Relaxed structures from a DFT study of a free-standing (111) film of 8 cation layers cut from polar orthorhombic (Pca21) ZrO2; polar axis c, with 4 H2O taken up on each face per 46 Å² cell

They can include metastable forms, forms that only their symmetry keeps from distorting, and reference structures, such as a clean host or a free molecule. Many lattices were held, and may come from another functional. Learned potentials proposed many of the starting structures, and made any amorphous part.

A film (16 H, 72 O and 32 Zr atoms), relaxed in r2SCAN+rVV10:
120
Lattice="7.1749 0 0 3.5716 6.3778 0 0 0 41.3" pbc="T T F"
H 3.786 5.059 6.978
H 6.283 2.142 7.335
H 4.805 2.662 7.45
H 2.335 3.37 7.492
O 5.388 1.882 7.586
O 3.8 4.303 7.574
H 7.943 3.555 7.673
H 5.782 4.387 7.711
O 8.678 2.9 7.756
H 8.537 5.955 7.949
O 6.637 4.731 8.008
H 5.331 6.182 8.218
O 1.065 0.184 8.786
O 8.818 5.873 8.867
O 3.623 2.589 9.4
Zr 3.515 4.784 9.678
Zr 1.818 1.812 9.913
O 6.972 2.546 9.859
Zr 5.274 1.445 9.981
Zr 7.175 4.671 10.061
O 3.404 0.3 10.591
O 9.031 3.886 10.62
O 5.192 4.485 10.677
O 6.556 0.051 10.962
O 1.593 1.574 11.914
O 4.797 2.034 11.885
O 7.199 4.603 12.248
Zr 3.473 0.497 12.774
O 3.401 4.505 12.847
Zr 5.373 3.744 12.88
Zr 7.151 0.294 12.978
Zr 8.851 3.456 12.971
O 6.975 2.308 13.592
O 5.405 5.859 13.555
O 5.196 0.038 13.672
O 2.963 2.092 14.006
O 5.161 3.563 14.911
O 8.316 4.053 14.858
O 7.208 0.23 15.208
O 3.397 0.132 15.791
Zr 7.048 2.494 15.754
Zr 5.244 5.453 15.942
Zr 8.957 5.747 15.853
Zr 3.569 2.303 16.012
O 5.417 1.466 16.56
O 3.359 4.32 16.571
O 1.595 2.059 16.669
O 6.517 4.092 16.998
O 4.707 6.063 17.83
O 8.721 5.561 17.894
O 3.609 2.239 18.203
Zr 3.44 4.506 18.742
Zr 1.773 1.374 18.843
O 6.963 2.138 18.793
Zr 5.245 1.069 18.929
Zr 7.137 4.308 18.994
O 8.988 3.471 19.547
O 6.926 6.327 19.556
O 5.16 4.079 19.66
O 10.087 6.096 19.984
O 4.707 1.692 20.815
O 1.542 1.188 20.883
O 7.179 4.245 21.189
Zr 3.439 0.134 21.726
Zr 5.344 3.381 21.824
O 3.359 4.145 21.782
Zr 8.815 3.077 21.919
Zr 10.707 6.312 21.986
O 6.924 1.956 22.543
O 5.386 5.478 22.538
O 8.729 6.086 22.649
O 2.912 1.723 22.969
O 8.277 3.7 23.804
O 5.115 3.197 23.869
O 3.575 6.25 24.176
Zr 7.009 2.139 24.708
Zr 8.915 5.388 24.829
O 6.926 6.151 24.789
Zr 5.206 5.08 24.906
Zr 3.542 1.944 24.968
O 5.386 1.108 25.516
O 3.317 3.958 25.529
O 1.555 1.709 25.63
O 6.49 3.732 25.955
O 4.639 5.698 26.791
O 8.715 5.209 26.874
O 3.584 1.898 27.152
Zr 3.404 4.149 27.713
Zr 1.75 1.015 27.767
O 6.929 1.767 27.763
Zr 5.202 0.727 27.93
Zr 7.111 3.93 27.95
O 6.863 5.958 28.421
O 1.778 3.095 28.508
O 5.131 3.691 28.629
O 10.029 5.733 29.002
O 1.57 0.798 29.816
O 4.535 1.332 29.785
O 7.206 4.007 30.145
Zr 6.904 6.115 30.578
Zr 5.298 3.055 30.821
Zr 1.543 2.659 30.859
O 3.24 3.769 30.853
Zr 3.481 5.991 30.989
O 6.827 1.662 31.172
O 5.295 5.112 31.374
O 8.643 5.823 31.74
O 2.693 1.206 32.028
H 8.492 5.01 32.314
H 3.422 1.641 32.532
O 4.907 2.517 32.799
O 8.297 3.486 32.753
H 5.474 1.792 33.093
H 7.502 3.208 33.221
O 3.73 6.325 33.253
H 1.077 0.226 33.38
H 3.603 5.439 33.767
H 3.981 3.471 33.898
H 2.473 3.788 33.907
O 3.317 4.063 34.322

A film (16 H, 72 O and 32 Zr atoms), relaxed in r2SCAN+rVV10:
120
Lattice="7.1749 0 0 3.5716 6.3778 0 0 0 41.4" pbc="T T F"
H 3.426 5.049 6.999
H 4.658 2.325 7.538
H 2.331 3.281 7.612
O 3.533 4.344 7.643
H 7.933 3.239 7.654
H 5.912 4.966 7.747
O 5.555 2.039 7.772
O 1.545 2.684 7.82
H 6.006 2.939 7.859
H 0.753 0.528 8.023
H 8.534 5.879 8.029
O 6.618 4.415 8.104
O 1.075 0.158 8.853
O 8.773 5.894 8.961
O 3.634 2.585 9.481
Zr 3.496 4.773 9.743
Zr 1.846 1.784 10.024
O 6.996 2.526 10.033
Zr 5.29 1.449 10.077
Zr 7.167 4.654 10.153
O 3.388 0.288 10.681
O 9.033 3.862 10.687
O 5.178 4.51 10.76
O 6.522 0.02 11.066
O 1.595 1.551 12.021
O 4.767 2.038 11.976
O 7.2 4.593 12.331
Zr 3.468 0.483 12.865
Zr 5.369 3.734 12.972
O 3.391 4.49 12.953
Zr 7.146 0.274 13.072
Zr 8.844 3.437 13.07
O 6.965 2.296 13.675
O 5.404 5.84 13.652
O 5.189 0.037 13.771
O 2.948 2.075 14.106
O 8.301 4.044 14.946
O 5.154 3.545 15
O 7.206 0.221 15.298
Zr 7.041 2.479 15.839
O 3.39 0.119 15.893
Zr 8.952 5.737 15.945
Zr 5.24 5.437 16.033
Zr 3.564 2.29 16.105
O 5.413 1.452 16.653
O 3.352 4.31 16.656
O 1.587 2.056 16.762
O 6.505 4.075 17.087
O 4.696 6.055 17.918
O 8.714 5.547 17.984
O 3.605 2.231 18.293
Zr 3.434 4.496 18.829
Zr 1.767 1.365 18.932
O 6.956 2.129 18.889
Zr 5.239 1.057 19.021
Zr 7.132 4.296 19.081
O 8.984 3.46 19.637
O 6.919 6.318 19.639
O 5.153 4.074 19.75
O 10.077 6.084 20.073
O 4.695 1.684 20.902
O 1.535 1.176 20.97
O 7.174 4.239 21.275
Zr 3.432 0.124 21.811
Zr 5.338 3.374 21.911
O 3.352 4.138 21.874
Zr 8.808 3.067 22.007
Zr 10.701 6.303 22.074
O 6.916 1.95 22.624
O 5.38 5.468 22.627
O 8.721 6.082 22.737
O 2.901 1.713 23.056
O 8.265 3.695 23.888
O 5.107 3.187 23.954
O 3.568 6.248 24.259
Zr 7 2.134 24.79
Zr 8.908 5.383 24.912
O 6.918 6.146 24.878
Zr 5.198 5.074 24.991
Zr 3.534 1.94 25.051
O 5.379 1.102 25.601
O 3.309 3.955 25.608
O 1.546 1.708 25.713
O 6.478 3.726 26.038
O 4.626 5.696 26.872
O 8.705 5.201 26.956
O 3.576 1.896 27.232
Zr 1.741 1.014 27.846
O 6.92 1.765 27.845
Zr 3.395 4.146 27.795
Zr 5.193 0.722 28.005
Zr 7.103 3.927 28.032
O 6.853 5.956 28.497
O 1.77 3.091 28.588
O 5.122 3.69 28.709
O 10.018 5.73 29.081
O 1.559 0.796 29.895
O 4.526 1.329 29.861
O 7.197 4.003 30.222
Zr 6.893 6.113 30.653
Zr 1.533 2.655 30.943
Zr 5.289 3.051 30.895
O 3.229 3.766 30.932
Zr 3.472 5.988 31.066
O 6.816 1.659 31.252
O 5.285 5.109 31.449
O 8.633 5.82 31.816
O 2.684 1.203 32.105
H 8.481 5.009 32.392
H 3.416 1.637 32.608
O 8.282 3.482 32.834
O 4.894 2.513 32.875
H 5.461 1.788 33.169
H 7.486 3.203 33.298
O 3.717 6.312 33.332
H 1.064 0.209 33.464
H 3.586 5.425 33.845
H 3.964 3.461 33.975
H 2.455 3.777 33.987
O 3.3 4.051 34.401

A film (16 H, 72 O and 32 Zr atoms), relaxed in r2SCAN+rVV10:
120
Lattice="7.1749 0 0 3.5716 6.3778 0 0 0 42.3" pbc="T T F"
H 3.781 5.054 7.002
H 6.278 2.138 7.359
H 4.799 2.657 7.476
H 2.331 3.367 7.518
O 5.382 1.878 7.61
O 3.795 4.298 7.599
H 7.938 3.551 7.699
H 5.777 4.382 7.735
O 8.674 2.896 7.782
O 6.632 4.727 8.032
H 8.532 5.949 7.973
H 5.326 6.177 8.242
O 1.06 0.18 8.81
O 8.814 5.868 8.891
O 3.619 2.586 9.424
Zr 3.51 4.781 9.702
Zr 1.814 1.808 9.937
O 6.968 2.543 9.884
Zr 5.27 1.441 10.004
Zr 7.171 4.668 10.085
O 3.399 0.296 10.613
O 9.027 3.882 10.645
O 5.188 4.483 10.702
O 6.551 0.047 10.986
O 1.588 1.569 11.937
O 4.791 2.032 11.908
O 7.195 4.602 12.271
Zr 3.47 0.494 12.796
Zr 5.37 3.742 12.902
O 3.397 4.503 12.871
Zr 7.149 0.292 13.001
Zr 8.847 3.453 12.993
O 6.972 2.307 13.612
O 5.402 5.856 13.579
O 5.193 0.038 13.694
O 2.958 2.09 14.027
O 5.157 3.56 14.932
O 8.311 4.053 14.878
O 7.206 0.231 15.228
O 3.394 0.132 15.813
Zr 7.045 2.494 15.774
Zr 8.954 5.747 15.873
Zr 3.567 2.302 16.033
Zr 5.241 5.451 15.961
O 5.414 1.465 16.582
O 3.356 4.321 16.589
O 1.592 2.062 16.689
O 6.512 4.092 17.017
O 4.703 6.065 17.848
O 8.718 5.561 17.914
O 3.607 2.241 18.223
O 6.961 2.14 18.812
Zr 3.438 4.507 18.759
Zr 5.243 1.07 18.949
Zr 1.771 1.376 18.861
Zr 7.135 4.309 19.012
O 8.986 3.473 19.566
O 6.924 6.329 19.573
O 5.158 4.082 19.679
O 10.085 6.097 20.002
O 4.705 1.694 20.834
O 1.539 1.191 20.901
O 7.177 4.248 21.208
Zr 3.437 0.135 21.743
Zr 5.34 3.385 21.845
O 3.356 4.148 21.8
Zr 8.813 3.079 21.937
Zr 10.704 6.314 22.002
O 6.921 1.959 22.561
O 5.382 5.483 22.554
O 8.726 6.087 22.666
O 2.912 1.726 22.986
O 8.281 3.699 23.823
O 5.11 3.205 23.889
O 3.569 6.251 24.194
Zr 7.006 2.141 24.722
Zr 8.91 5.39 24.846
O 6.924 6.152 24.802
Zr 5.201 5.089 24.932
Zr 3.532 1.95 24.985
O 5.38 1.117 25.531
O 1.549 1.701 25.645
O 3.313 3.96 25.558
O 6.495 3.736 25.968
O 4.645 5.697 26.818
O 8.708 5.227 26.889
O 3.577 1.893 27.174
Zr 3.401 4.147 27.743
Zr 1.736 1.026 27.801
O 6.919 1.769 27.776
Zr 5.192 0.734 27.926
Zr 7.109 3.935 27.957
O 1.761 3.105 28.474
O 6.855 5.96 28.455
O 5.137 3.678 28.649
O 10.039 5.753 29.001
O 4.564 1.314 29.811
O 1.561 0.834 29.86
O 7.212 3.983 30.171
Zr 6.916 6.109 30.598
Zr 5.306 3.046 30.815
O 3.238 3.764 30.762
Zr 1.544 2.671 30.959
Zr 3.468 5.992 30.97
O 6.798 1.651 31.304
O 5.286 5.118 31.347
O 8.655 5.804 31.767
O 2.732 1.173 32.069
H 8.548 5.009 32.379
H 3.441 1.616 32.588
O 4.788 2.762 32.845
O 8.414 3.485 32.799
H 4.245 3.486 33.183
O 3.854 6.03 33.274
H 4.811 6.184 33.288
H 7.879 3.062 33.487
H 7.058 0.443 33.736
H 5.851 2.236 33.815
O 6.617 1.887 34.39
H 6.307 1.903 35.298
